Relaxed point defects in Bi7Ta3O18 (P1)

Each is one defect in a periodic cell, named by the atoms that it adds and removes. Nearby atoms may have rearranged, and its site needn't be the most stable one. Unless it was free, the lattice is the bulk crystal's, which may come from another functional.

One interstitial Mn atom (Bi28MnO72Ta12, charge +3, atomic moments summing to 3.8 μB), loosely relaxed in r2SCAN:
113
Lattice="-6.6454 -7.6149 0.0366 -6.665 7.6111 0.0318 1.1453 3.7917 -16.2097" pbc="T T T"
Bi -8.972 1.866 -16.005
Bi -8.935 5.661 -16.013
Bi -2.277 1.826 -15.931
Bi -12.048 3.797 -15.9
Bi -2.261 5.746 -15.919
O -4.442 -1.665 -15.278
O -4.449 9.221 -15.27
O -7.254 -0.013 -15.186
O -4.457 1.573 -15.236
O -7.752 3.795 -15.151
O -4.474 5.973 -15.246
O -7.278 7.57 -15.207
O -1.177 3.808 -15.067
O -9.015 1.583 -13.689
O -9.016 5.979 -13.72
O -2.376 1.569 -13.644
O -10.671 3.782 -13.632
O -4.053 3.784 -13.65
O -2.385 6.007 -13.642
Ta -11.028 1.869 -13.153
Ta -4.376 1.888 -13.157
Ta -4.382 5.675 -13.16
Ta -4.339 -1.923 -13.142
Bi -7.48 0.026 -13.118
Bi -7.503 7.546 -13.135
O -6.224 -2.296 -12.979
O -4.785 -0.023 -12.979
O -6.276 2.216 -13.014
Bi -7.886 3.779 -13.046
Bi -1.203 3.788 -12.979
O -6.278 5.345 -12.998
O -4.802 7.588 -12.987
O -6.259 9.856 -13.048
O -3.684 -2.142 -11.389
O -10.432 2.115 -11.35
O -3.813 2.129 -11.345
O -3.814 5.447 -11.347
O -9.458 -0.007 -9.752
O -2.787 0.002 -9.755
O -7.983 2.309 -9.667
O -1.313 2.276 -9.692
Bi -6.324 3.854 -9.684
Bi -6.243 -3.747 -9.638
O -7.967 -2.279 -9.599
O -7.971 5.347 -9.617
Ta -3.212 -1.886 -9.461
Bi -6.656 -0.024 -9.511
Ta -9.827 1.899 -9.518
Ta -3.169 1.908 -9.522
Ta -3.196 5.716 -9.523
Bi -6.731 7.609 -9.531
O -5.211 -1.629 -9.165
O -10.262 3.799 -9.077
O -3.576 3.805 -9.074
O -11.851 1.574 -8.987
O -5.197 1.584 -9.009
O -5.222 5.997 -9.016
O -6.367 3.786 -7.584
O -6.347 -3.861 -7.547
O -3.089 -1.61 -7.476
O -9.75 1.611 -7.465
O -3.108 1.607 -7.468
O -6.965 7.675 -7.458
O -9.765 -1.604 -7.449
O -6.907 0.077 -7.438
Bi -11.937 1.838 -6.71
Bi -5.319 1.878 -6.729
Bi -8.746 3.773 -6.676
Bi -2.083 3.833 -6.728
Bi -5.226 5.675 -6.663
Bi -5.413 -2.066 -6.257
Bi -2.182 -0.031 -6.214
Bi -8.761 0.027 -6.145
O -4.109 3.889 -5.777
O -10.781 3.761 -5.705
O -4.438 -0.04 -5.481
O -11.005 -0.037 -5.413
O -7.813 -2.25 -5.319
O -1.241 2.3 -5.271
O -7.969 2.262 -5.237
O -7.94 5.33 -5.229
O -5.626 -2.235 -3.876
O -7.282 0.012 -3.776
O -0.527 0.002 -3.764
O -5.685 2.232 -3.612
Ta -0.868 1.973 -3.453
Bi -4.803 0.021 -3.353
O -5.654 5.319 -3.395
Ta -7.53 5.63 -3.404
O -5.632 -5.34 -3.344
Bi -4.029 -3.795 -3.271
Ta -7.65 -1.927 -3.323
Ta -7.662 1.914 -3.317
Bi -4.093 3.738 -3.315
Bi -11.149 0.001 -3.201
O -9.507 -1.562 -3.093
O -2.846 1.364 -3.057
O -2.846 -1.37 -3.037
O -9.56 1.577 -3.013
O -7.923 -3.815 -2.853
O -7.962 3.822 -2.826
Mn -2.152 -0.005 -1.908
O -7.012 -1.589 -1.5
O -0.945 1.368 -1.354
O -7.21 1.589 -1.374
O -7.584 6.251 -1.338
O -4.345 -3.754 -1.033
O -4.356 3.785 -1.045
O -4.32 0.009 -0.728
O -11.187 -0.028 -0.622
Bi -6.568 3.717 -0.36
Bi -6.531 -3.777 -0.331
Bi -6.52 0.002 0.011

One interstitial Mn atom (Bi28MnO72Ta12, charge +1, atomic moments summing to 3.8 μB), loosely relaxed in r2SCAN:
113
Lattice="-6.6454 -7.6149 0.0366 -6.665 7.6111 0.0318 1.1453 3.7917 -16.2097" pbc="T T T"
Bi -12.096 3.771 -16.13
Bi -9.001 1.824 -16.031
Bi -2.307 1.889 -16.011
Bi -8.963 5.711 -16.033
Bi -2.302 5.68 -15.998
O -4.438 -1.638 -15.282
O -4.393 1.568 -15.256
O -4.42 5.957 -15.274
O -4.459 9.209 -15.287
O -7.265 -0.024 -15.228
O -7.796 3.807 -15.249
O -7.274 7.585 -15.233
O -1.226 3.789 -15.103
O -9.009 1.579 -13.737
O -2.339 1.585 -13.682
O -9.001 5.972 -13.746
O -2.349 5.993 -13.713
O -10.692 3.781 -13.642
O -4.008 3.779 -13.639
Ta -4.35 -1.929 -13.213
Bi -7.483 -0.002 -13.174
Ta -11.018 1.877 -13.181
Ta -4.33 1.876 -13.192
Bi -7.771 3.787 -13.164
Ta -4.317 5.682 -13.157
Bi -7.484 7.572 -13.176
O -6.239 2.203 -13.13
O -6.228 5.347 -13.07
O -6.244 -2.269 -13.028
O -4.755 -0.023 -12.967
Bi -1.194 3.78 -13.012
O -4.772 7.583 -12.986
O -6.27 9.827 -13.046
O -3.69 -2.168 -11.427
O -10.39 2.119 -11.389
O -3.823 2.134 -11.358
O -3.738 5.443 -11.375
Mn -9.242 3.783 -10.831
O -2.877 0.022 -9.768
O -9.503 -0.032 -9.73
O -8.111 2.347 -9.709
O -8.103 5.261 -9.673
Bi -6.327 -3.788 -9.567
O -1.406 2.321 -9.614
Bi -6.27 3.868 -9.599
O -8.034 -2.303 -9.548
Bi -6.799 0.031 -9.495
Ta -3.246 1.911 -9.504
Ta -3.27 5.709 -9.439
Bi -6.777 7.562 -9.443
Ta -3.367 -1.799 -9.344
Ta -10.025 1.789 -9.322
O -5.3 -1.574 -9.197
O -5.287 5.989 -9.154
O -11.95 1.553 -9.125
O -3.718 3.801 -9.065
O -5.279 1.591 -9.001
O -10.404 3.804 -9.027
O -6.415 -3.851 -7.478
O -3.164 1.59 -7.464
O -6.429 3.771 -7.512
O -9.788 -1.6 -7.429
O -3.089 -1.578 -7.441
O -6.975 0.062 -7.412
O -9.755 1.576 -7.401
O -6.963 7.648 -7.358
Bi -5.356 1.84 -6.653
Bi -8.721 3.778 -6.671
Bi -2.083 3.812 -6.73
Bi -5.486 -2.007 -6.157
Bi -12.18 1.933 -6.205
Bi -5.455 5.603 -6.206
Bi -8.848 -0.025 -6.136
Bi -2.163 -0.005 -6.149
O -4.141 -3.809 -5.716
O -4.126 3.778 -5.727
O -11.088 -0.039 -5.358
O -4.458 -0.034 -5.436
O -1.071 2.258 -5.405
O -7.788 5.356 -5.356
O -7.785 -2.264 -5.336
O -7.865 2.275 -5.274
O -5.593 -2.249 -3.863
O -0.536 -0.009 -3.876
O -5.604 5.338 -3.861
O -5.57 -5.406 -3.84
O -7.2 -0.006 -3.789
O -5.609 2.202 -3.585
Ta -7.578 1.884 -3.353
Ta -0.908 1.874 -3.376
Bi -4.069 3.749 -3.369
Bi -3.993 -3.826 -3.347
Ta -7.593 -1.902 -3.316
O -2.804 1.518 -3.28
Ta -7.594 5.709 -3.339
O -2.81 -1.541 -3.225
Bi -11.127 0.003 -3.17
Bi -4.501 0.023 -3.248
O -9.458 -1.529 -3.135
O -9.505 1.528 -3.101
O -7.825 -3.823 -2.904
O -7.874 3.805 -2.881
O -7.062 -6.07 -1.492
O -7.035 -1.579 -1.483
O -7.062 6.057 -1.501
O -7.224 1.558 -1.394
O -4.404 -3.777 -1.111
O -4.397 3.801 -1.08
O -4.461 -0.003 -0.658
O -11.161 -0.012 -0.582
Bi -6.546 -3.81 -0.393
Bi -6.573 3.751 -0.412
Bi -6.58 0.015 0.02

One interstitial Mn atom (Bi28MnO72Ta12, charge +5, atomic moments summing to 2 μB), loosely relaxed in r2SCAN:
113
Lattice="-6.6454 -7.6149 0.0366 -6.665 7.6111 0.0318 1.1453 3.7917 -16.2097" pbc="T T T"
Bi -8.836 5.708 -16.134
Bi -2.054 1.818 -15.92
Bi -12.01 3.82 -15.893
Bi -2.072 5.78 -15.939
O -4.472 -1.647 -15.314
O -7.216 -0.083 -15.261
O -4.396 1.64 -15.282
O -4.475 5.986 -15.272
O -4.488 9.245 -15.311
O -7.535 3.833 -15.175
O -7.251 7.683 -15.247
O -1.091 3.775 -15.011
O -8.962 1.625 -13.763
O -8.964 5.969 -13.766
O -2.311 1.565 -13.671
O -10.689 3.802 -13.732
O -4 3.807 -13.676
O -2.332 6.044 -13.661
Ta -4.323 -1.888 -13.231
Bi -7.476 0.059 -13.162
Ta -10.986 1.879 -13.206
Ta -4.328 1.92 -13.212
Ta -4.329 5.696 -13.219
O -4.741 0 -13.054
Bi -7.83 3.805 -13.06
Bi -7.464 7.536 -13.144
O -6.189 -2.274 -12.992
O -6.224 2.245 -13.045
O -6.234 5.365 -13.006
O -4.765 7.61 -13.033
O -6.207 9.869 -12.981
Bi -1.147 3.798 -12.927
O -3.678 -2.13 -11.43
O -10.342 2.125 -11.399
O -3.749 2.119 -11.39
O -3.773 5.482 -11.383
O -2.745 -0.005 -9.771
Bi -6.254 -3.807 -9.719
O -7.912 -2.282 -9.697
O -9.379 -0.007 -9.742
O -7.911 2.268 -9.714
O -1.266 2.259 -9.748
Bi -6.264 3.816 -9.73
O -7.917 5.34 -9.691
Ta -3.125 -1.91 -9.583
Bi -6.656 -0.009 -9.555
Ta -9.782 1.9 -9.564
Ta -3.132 1.904 -9.561
Ta -3.142 5.705 -9.569
Bi -6.665 7.611 -9.547
O -5.152 -1.638 -9.081
O -5.158 1.602 -9.056
O -10.162 3.797 -9.088
O -3.506 3.8 -9.101
O -11.791 1.575 -9.025
O -5.156 6.013 -9.035
O -6.322 -3.853 -7.631
O -6.347 3.793 -7.639
O -9.688 -1.644 -7.467
O -3.068 -1.616 -7.502
O -6.892 0.018 -7.493
O -9.687 1.635 -7.476
O -3.066 1.613 -7.49
O -6.948 7.662 -7.478
Bi -5.222 -1.954 -6.76
Bi -5.27 1.923 -6.787
Bi -11.89 1.881 -6.728
Bi -8.717 3.708 -6.67
Bi -2.063 3.877 -6.673
Bi -5.224 5.691 -6.715
Bi -2.153 0.004 -6.259
Bi -8.761 -0.004 -6.172
O -4.104 -3.803 -5.769
O -4.127 3.831 -5.799
O -4.471 -0.025 -5.541
O -10.993 -0.027 -5.435
O -1.089 2.265 -5.256
O -7.712 5.334 -5.289
O -7.955 2.24 -5.168
O -7.996 -2.259 -5.131
O -7.376 -0.007 -3.601
Bi -4.857 -0.011 -3.436
O -0.685 -0.017 -3.434
Ta -0.956 2.039 -3.405
Ta -7.618 5.557 -3.449
Bi -4.142 -3.743 -3.275
O -5.81 -2.234 -3.269
O -2.904 -1.386 -3.267
Bi -4.161 3.75 -3.258
Ta -7.785 -1.916 -3.227
Bi -11.214 0.003 -3.169
O -2.907 1.342 -3.199
Ta -7.779 1.91 -3.247
O -5.816 2.234 -3.245
O -5.751 -5.299 -3.064
O -5.768 5.29 -3.125
O -9.695 1.593 -3.008
O -9.696 -1.598 -2.944
O -8.143 -3.837 -2.786
O -8.165 3.828 -2.847
Mn -2.214 -0.044 -2.069
O -1.25 1.349 -1.257
O -7.609 -1.625 -1.183
O -7.647 1.628 -1.197
O -7.955 6.203 -1.212
O -4.122 -3.662 -0.953
O -3.696 -0.119 -1.049
O -4.202 3.783 -0.989
O -11.14 0.008 -0.663
Bi -6.454 -3.691 -0.32
Bi -6.467 3.742 -0.336
Bi -10.001 -1.904 0.048
Bi -6.753 0.025 0.002

One interstitial Mn atom (Bi28MnO72Ta12, charge +7, atomic moments summing to 2 μB), loosely relaxed in r2SCAN:
113
Lattice="-6.6454 -7.6149 0.0366 -6.665 7.6111 0.0318 1.1453 3.7917 -16.2097" pbc="T T T"
Bi -8.905 1.875 -16.119
Bi -5.592 3.786 -16.142
Bi -8.909 5.706 -16.1
Bi -2.062 1.807 -15.915
Bi -2.057 5.773 -15.926
Bi -12.018 3.791 -15.842
O -4.459 -1.67 -15.328
O -7.246 -0.131 -15.264
O -4.427 1.62 -15.27
O -4.451 5.955 -15.279
O -7.262 7.699 -15.26
O -4.47 9.246 -15.338
O -7.586 3.79 -15.198
O -1.093 3.798 -15.004
O -8.973 1.611 -13.771
O -8.98 5.968 -13.761
O -2.322 1.556 -13.669
O -10.708 3.791 -13.749
O -4.001 3.787 -13.667
O -2.331 6.029 -13.69
Ta -4.323 -1.901 -13.2
Bi -7.462 0.039 -13.154
Ta -10.988 1.864 -13.189
Ta -4.336 1.904 -13.195
Ta -4.35 5.673 -13.221
O -4.757 -0.019 -13.054
O -6.237 2.226 -13.052
Bi -7.834 3.779 -13.07
Bi -7.467 7.537 -13.146
O -4.77 7.598 -13.061
O -6.2 -2.277 -13.003
O -6.243 5.346 -13.044
O -6.217 9.856 -13.022
Bi -1.146 3.791 -12.913
O -3.703 -2.142 -11.408
O -10.36 2.127 -11.398
O -3.775 2.102 -11.37
O -3.759 5.479 -11.4
Bi -6.262 -3.812 -9.714
O -7.923 -2.289 -9.67
O -9.39 -0.007 -9.733
O -2.762 -0.011 -9.73
O -7.92 2.277 -9.682
O -1.278 2.256 -9.737
Bi -6.279 3.823 -9.728
O -7.936 5.34 -9.68
Ta -3.139 -1.916 -9.556
Ta -9.788 1.898 -9.557
Ta -3.152 5.705 -9.579
Bi -6.68 7.606 -9.572
Bi -6.661 -0.012 -9.532
Ta -3.144 1.903 -9.543
O -10.175 3.791 -9.056
O -3.514 3.802 -9.076
O -5.172 -1.629 -9.038
O -11.807 1.584 -9.019
O -5.175 1.595 -9.012
O -5.166 6.013 -9.04
O -6.325 -3.884 -7.611
O -6.334 3.842 -7.62
O -9.688 -1.645 -7.473
O -3.069 -1.639 -7.471
O -9.689 1.631 -7.483
O -3.074 1.634 -7.463
O -6.953 7.649 -7.488
O -6.917 0.013 -7.437
Bi -5.266 5.672 -6.75
Bi -5.225 -1.971 -6.726
Bi -11.937 1.9 -6.738
Bi -5.259 1.938 -6.737
Bi -8.754 3.659 -6.656
Bi -2.1 3.931 -6.683
Bi -2.157 0.004 -6.275
Bi -8.767 -0.005 -6.179
O -4.118 -3.829 -5.754
O -4.134 3.844 -5.76
O -4.484 -0.017 -5.561
O -10.81 -0.023 -5.362
O -0.98 2.263 -5.302
O -7.636 5.333 -5.273
O -8.07 -2.096 -5.191
O -8.068 2.081 -5.2
O -7.372 -0.007 -3.605
Bi -4.889 -0.007 -3.471
Ta -0.955 2.04 -3.467
O -5.816 -2.245 -3.408
O -0.68 -0.007 -3.362
O -5.82 2.231 -3.416
Ta -7.616 5.561 -3.44
Bi -4.176 -3.756 -3.279
O -2.89 -1.371 -3.262
O -2.891 1.351 -3.26
Bi -4.186 3.745 -3.283
Ta -7.788 -1.902 -3.2
Ta -7.793 1.888 -3.202
Bi -11.19 -0.012 -3.1
O -5.77 -5.306 -2.986
O -5.784 5.288 -2.994
O -8.156 -3.826 -2.887
O -9.688 -1.598 -2.867
O -9.69 1.579 -2.886
O -8.167 3.81 -2.892
Mn -2.245 -0.01 -2.048
O -7.503 -1.624 -1.229
O -1.372 -1.379 -1.188
O -1.371 1.367 -1.191
O -7.503 1.613 -1.233
O -3.736 -0.012 -1.082
O -4.147 -3.647 -0.943
O -4.165 3.644 -0.948
O -11.168 -0.005 -0.656
Bi -6.451 -3.717 -0.328
Bi -6.469 3.712 -0.338

One interstitial Mn atom (Bi28MnO72Ta12, charge +2, atomic moments summing to 4.7 μB), relaxed in r2SCAN:
113
Lattice="-6.6454 -7.6149 0.0366 -6.665 7.6111 0.0318 1.1453 3.7917 -16.2097" pbc="T T T"
Bi -8.979 1.878 -15.996
Bi -12.079 3.794 -15.991
Bi -8.948 5.652 -16.01
Bi -2.314 1.764 -15.903
Bi -2.306 5.806 -15.89
O -4.427 -1.646 -15.263
O -4.438 9.205 -15.253
O -7.269 -0.032 -15.176
O -4.467 1.561 -15.216
O -4.485 5.991 -15.221
O -7.3 7.608 -15.199
O -7.77 3.793 -15.129
O -1.188 3.812 -15.095
O -9.012 1.586 -13.674
O -9.011 5.977 -13.708
O -2.383 1.56 -13.633
O -10.662 3.782 -13.603
O -4.052 3.786 -13.628
O -2.392 6.018 -13.626
Ta -4.397 1.89 -13.152
Ta -4.347 -1.924 -13.148
Bi -7.481 0.023 -13.104
Ta -11.034 1.875 -13.148
Ta -4.402 5.678 -13.147
Bi -7.505 7.553 -13.121
O -6.232 -2.294 -12.981
O -4.804 -0.022 -12.962
O -6.288 2.224 -12.992
Bi -7.916 3.783 -13.026
Bi -1.212 3.791 -13.006
O -6.29 5.341 -12.982
O -4.821 7.591 -12.965
O -6.267 9.858 -13.043
O -3.69 -2.132 -11.391
O -10.437 2.102 -11.341
O -3.813 2.123 -11.343
O -3.821 5.458 -11.336
O -2.784 0.001 -9.766
O -9.454 -0.01 -9.749
O -7.981 2.309 -9.664
O -1.312 2.28 -9.689
Bi -6.31 3.852 -9.679
Bi -6.234 -3.751 -9.64
O -7.967 -2.285 -9.597
O -7.971 5.337 -9.625
Ta -3.206 -1.887 -9.46
Bi -6.656 -0.025 -9.506
Ta -9.825 1.896 -9.502
Ta -3.166 1.905 -9.519
Ta -3.194 5.713 -9.505
Bi -6.715 7.605 -9.517
O -5.211 -1.63 -9.162
O -10.27 3.799 -9.089
O -3.587 3.802 -9.085
O -11.855 1.576 -8.981
O -5.197 1.58 -9.009
O -5.227 5.993 -9.011
O -6.338 -3.862 -7.551
O -6.355 3.787 -7.582
O -3.077 -1.604 -7.487
O -9.754 1.601 -7.467
O -3.102 1.603 -7.475
O -9.772 -1.601 -7.446
O -6.91 0.063 -7.437
O -6.949 7.666 -7.445
Bi -11.929 1.843 -6.681
Bi -5.301 1.882 -6.722
Bi -8.711 3.8 -6.656
Bi -2.045 3.8 -6.709
Bi -5.222 5.669 -6.629
Bi -5.411 -2.064 -6.264
Bi -2.151 -0.04 -6.192
Bi -8.752 0.027 -6.138
O -4.096 3.863 -5.78
O -10.768 3.766 -5.709
O -4.431 -0.042 -5.517
O -11.009 -0.034 -5.418
O -7.801 -2.246 -5.335
O -7.954 2.255 -5.257
O -1.206 2.292 -5.289
O -7.923 5.347 -5.252
O -5.613 -2.241 -3.895
O -7.239 0.01 -3.806
O -0.532 0.002 -3.798
O -5.666 2.224 -3.654
O -5.659 5.33 -3.473
O -5.629 -5.357 -3.391
Bi -4.768 0.04 -3.396
Ta -0.898 1.931 -3.42
Ta -7.565 5.678 -3.366
Bi -4.039 -3.79 -3.295
Ta -7.636 -1.924 -3.329
Ta -7.653 1.915 -3.325
Bi -4.101 3.746 -3.341
Bi -11.17 0.002 -3.213
O -9.484 -1.535 -3.121
O -2.848 -1.456 -3.089
O -2.856 1.445 -3.136
O -9.532 1.537 -3.04
O -7.898 -3.804 -2.861
O -7.933 3.807 -2.839
Mn -2.392 0.003 -1.677
O -7.008 -1.577 -1.504
O -7.186 1.579 -1.392
O -7.473 -6.178 -1.327
O -7.445 6.176 -1.347
O -4.363 -3.769 -1.025
O -4.377 3.796 -1.037
O -4.346 0.022 -0.724
O -11.166 -0.025 -0.616
Bi -6.557 -3.826 -0.358
Bi -6.588 3.774 -0.383
Bi -6.532 0.005 -0.007

One interstitial Mn atom (Bi28MnO72Ta12, charge +4, atomic moments summing to 2.9 μB), loosely relaxed in r2SCAN:
113
Lattice="-6.6454 -7.6149 0.0366 -6.665 7.6111 0.0318 1.1453 3.7917 -16.2097" pbc="T T T"
Bi -8.837 5.712 -16.134
Bi -2.075 1.829 -15.947
Bi -12.031 3.794 -15.926
Bi -2.073 5.755 -15.944
O -4.49 -1.65 -15.296
O -4.442 1.613 -15.263
O -4.468 5.973 -15.268
O -4.496 9.236 -15.303
O -7.206 -0.059 -15.238
O -7.509 3.809 -15.164
O -7.218 7.628 -15.236
O -1.049 3.812 -15.014
O -8.965 1.62 -13.752
O -8.972 5.973 -13.757
O -10.686 3.795 -13.72
O -3.999 3.797 -13.682
O -2.318 1.576 -13.62
O -2.331 6.025 -13.635
Ta -4.328 -1.9 -13.233
Bi -7.479 0.055 -13.153
Ta -10.987 1.876 -13.208
Ta -4.317 1.904 -13.213
Ta -4.327 5.688 -13.218
Bi -7.812 3.792 -13.055
Bi -7.483 7.538 -13.15
O -4.73 -0.008 -13.021
O -6.222 2.237 -13
O -6.225 5.351 -12.981
O -4.745 7.602 -13.024
O -6.208 9.861 -12.975
O -6.186 -2.275 -12.949
Bi -1.155 3.793 -12.94
O -3.664 -2.139 -11.425
O -10.342 2.125 -11.393
O -3.778 2.135 -11.363
O -3.777 5.467 -11.371
O -2.743 -0.002 -9.771
O -1.266 2.262 -9.754
Bi -6.257 -3.802 -9.73
O -7.912 -2.278 -9.69
O -9.376 -0.005 -9.749
O -7.907 2.269 -9.713
Bi -6.257 3.818 -9.729
O -7.911 5.342 -9.687
Ta -3.123 -1.909 -9.588
Ta -9.782 1.904 -9.563
Ta -3.136 1.908 -9.563
Ta -3.146 5.71 -9.569
Bi -6.654 -0.006 -9.55
Bi -6.67 7.612 -9.545
O -5.148 -1.634 -9.085
O -10.158 3.799 -9.09
O -3.501 3.805 -9.087
O -11.791 1.579 -9.028
O -5.158 1.603 -9.039
O -5.155 6.017 -9.031
O -6.323 -3.851 -7.644
O -6.337 3.796 -7.639
O -9.694 -1.628 -7.465
O -3.065 -1.614 -7.503
O -6.899 0.02 -7.493
O -9.688 1.631 -7.48
O -3.067 1.618 -7.485
O -6.952 7.654 -7.481
Bi -5.215 -1.955 -6.761
Bi -5.257 1.926 -6.774
Bi -11.882 1.896 -6.727
Bi -8.712 3.721 -6.664
Bi -2.062 3.885 -6.687
Bi -5.22 5.698 -6.707
Bi -8.761 0.003 -6.164
Bi -2.154 0.003 -6.249
O -4.111 -3.805 -5.823
O -4.121 3.836 -5.819
O -4.453 -0.032 -5.544
O -10.986 -0.025 -5.437
O -1.097 2.278 -5.29
O -7.763 5.339 -5.267
O -7.965 2.255 -5.157
O -7.989 -2.249 -5.142
O -7.385 -0.002 -3.606
O -0.698 -0.002 -3.481
Bi -4.846 -0.006 -3.418
Ta -0.957 2.044 -3.438
Ta -7.62 5.566 -3.416
Bi -4.146 -3.759 -3.244
O -5.817 -2.24 -3.246
Ta -7.78 -1.911 -3.23
O -2.919 -1.378 -3.233
Bi -11.215 -0.001 -3.167
O -2.915 1.367 -3.234
Ta -7.778 1.911 -3.238
O -5.82 2.236 -3.239
Bi -4.154 3.753 -3.247
O -5.764 5.296 -3.17
O -5.75 -5.307 -3.137
O -9.699 -1.601 -2.959
O -9.697 1.591 -3.006
O -8.149 -3.835 -2.812
O -8.163 3.831 -2.824
Mn -2.204 -0.006 -2.099
O -1.226 1.376 -1.284
O -7.882 6.229 -1.256
O -7.634 -1.618 -1.19
O -7.651 1.616 -1.196
O -3.716 -0.011 -1.069
O -4.18 -3.771 -1.003
O -4.2 3.799 -1.009
O -11.128 -0.002 -0.677
Bi -6.468 -3.726 -0.314
Bi -6.48 3.734 -0.317
Bi -6.739 0.007 0
Bi -9.986 -1.913 0.051

One interstitial Mn atom (Bi28MnO72Ta12, charge +6, atomic moments summing to 2.9 μB), loosely relaxed in r2SCAN:
113
Lattice="-6.6454 -7.6149 0.0366 -6.665 7.6111 0.0318 1.1453 3.7917 -16.2097" pbc="T T T"
Bi -5.577 3.815 -16.169
Bi -8.832 5.709 -16.136
Bi -2.055 1.822 -15.918
Bi -12.024 3.822 -15.893
Bi -2.07 5.775 -15.94
O -4.47 -1.65 -15.317
O -7.224 -0.085 -15.262
O -4.406 1.635 -15.277
O -4.491 5.989 -15.271
O -7.26 7.686 -15.256
O -4.487 9.248 -15.319
O -7.527 3.831 -15.183
O -1.077 3.774 -15.018
O -8.964 1.624 -13.773
O -8.966 5.965 -13.765
O -2.314 1.573 -13.67
O -10.694 3.803 -13.744
O -4.013 3.805 -13.69
O -2.335 6.04 -13.665
Ta -4.322 -1.89 -13.223
Bi -7.486 0.057 -13.159
Ta -10.985 1.88 -13.212
Ta -4.332 1.919 -13.203
Ta -4.335 5.697 -13.224
Bi -7.472 7.539 -13.151
O -4.731 -0.002 -13.053
Bi -7.832 3.805 -13.064
O -6.188 -2.274 -12.992
O -6.225 2.243 -13.037
O -6.236 5.366 -12.999
O -4.759 7.612 -13.033
O -6.205 9.868 -12.981
Bi -1.145 3.798 -12.931
O -3.684 -2.133 -11.417
O -10.329 2.138 -11.406
O -3.755 2.122 -11.376
O -3.766 5.47 -11.387
O -9.37 -0.006 -9.75
O -1.262 2.257 -9.751
Bi -6.253 -3.814 -9.729
O -7.901 -2.283 -9.683
O -2.739 -0.005 -9.743
O -7.902 2.273 -9.691
Bi -6.262 3.826 -9.737
O -7.911 5.344 -9.701
Ta -3.119 -1.912 -9.577
Bi -6.659 -0.008 -9.552
Ta -9.776 1.901 -9.579
Ta -3.128 1.907 -9.555
Ta -3.136 5.705 -9.585
Bi -6.667 7.613 -9.554
O -5.15 -1.628 -9.055
O -10.147 3.795 -9.07
O -3.49 3.804 -9.084
O -11.789 1.586 -9.033
O -5.155 1.588 -9.025
O -5.152 6.007 -9.041
O -6.297 -3.884 -7.629
O -6.311 3.838 -7.636
O -9.684 -1.631 -7.478
O -3.051 -1.639 -7.486
O -6.909 0.016 -7.457
O -9.684 1.619 -7.488
O -3.05 1.638 -7.471
O -6.939 7.668 -7.485
Bi -11.905 1.902 -6.759
Bi -5.233 1.943 -6.764
Bi -5.189 -1.965 -6.742
Bi -8.729 3.674 -6.674
Bi -2.069 3.911 -6.676
Bi -5.237 5.673 -6.748
Bi -2.135 0.008 -6.266
Bi -8.75 -0.004 -6.193
O -10.766 3.786 -5.766
O -4.126 3.844 -5.83
O -4.463 -0.019 -5.563
O -10.786 -0.029 -5.366
O -1.063 2.276 -5.272
O -7.681 5.319 -5.309
O -8.083 -2.107 -5.161
O -8.053 2.085 -5.195
O -7.394 -0.006 -3.586
Bi -4.863 -0.012 -3.46
O -0.7 -0.019 -3.455
Ta -7.627 5.559 -3.472
Ta -0.966 2.034 -3.42
Bi -4.157 -3.754 -3.258
O -5.837 -2.241 -3.329
O -2.917 -1.393 -3.287
O -5.844 2.244 -3.306
Ta -7.796 -1.899 -3.183
O -2.921 1.345 -3.212
Ta -7.794 1.89 -3.198
Bi -4.178 3.761 -3.244
Bi -11.205 0.004 -3.105
O -5.788 5.293 -3.086
O -5.772 -5.3 -3.026
O -9.715 1.601 -2.902
O -8.188 3.813 -2.915
O -8.166 -3.825 -2.849
O -9.714 -1.602 -2.85
Mn -2.231 -0.051 -2.079
O -1.272 1.346 -1.266
O -7.576 -1.613 -1.193
O -7.613 1.616 -1.203
O -7.98 6.195 -1.219
O -3.71 -0.125 -1.061
O -4.126 -3.657 -0.958
O -4.207 3.774 -0.992
O -11.146 0.008 -0.684
Bi -6.448 -3.709 -0.306
Bi -6.465 3.758 -0.328
Bi -9.995 -1.905 0.038
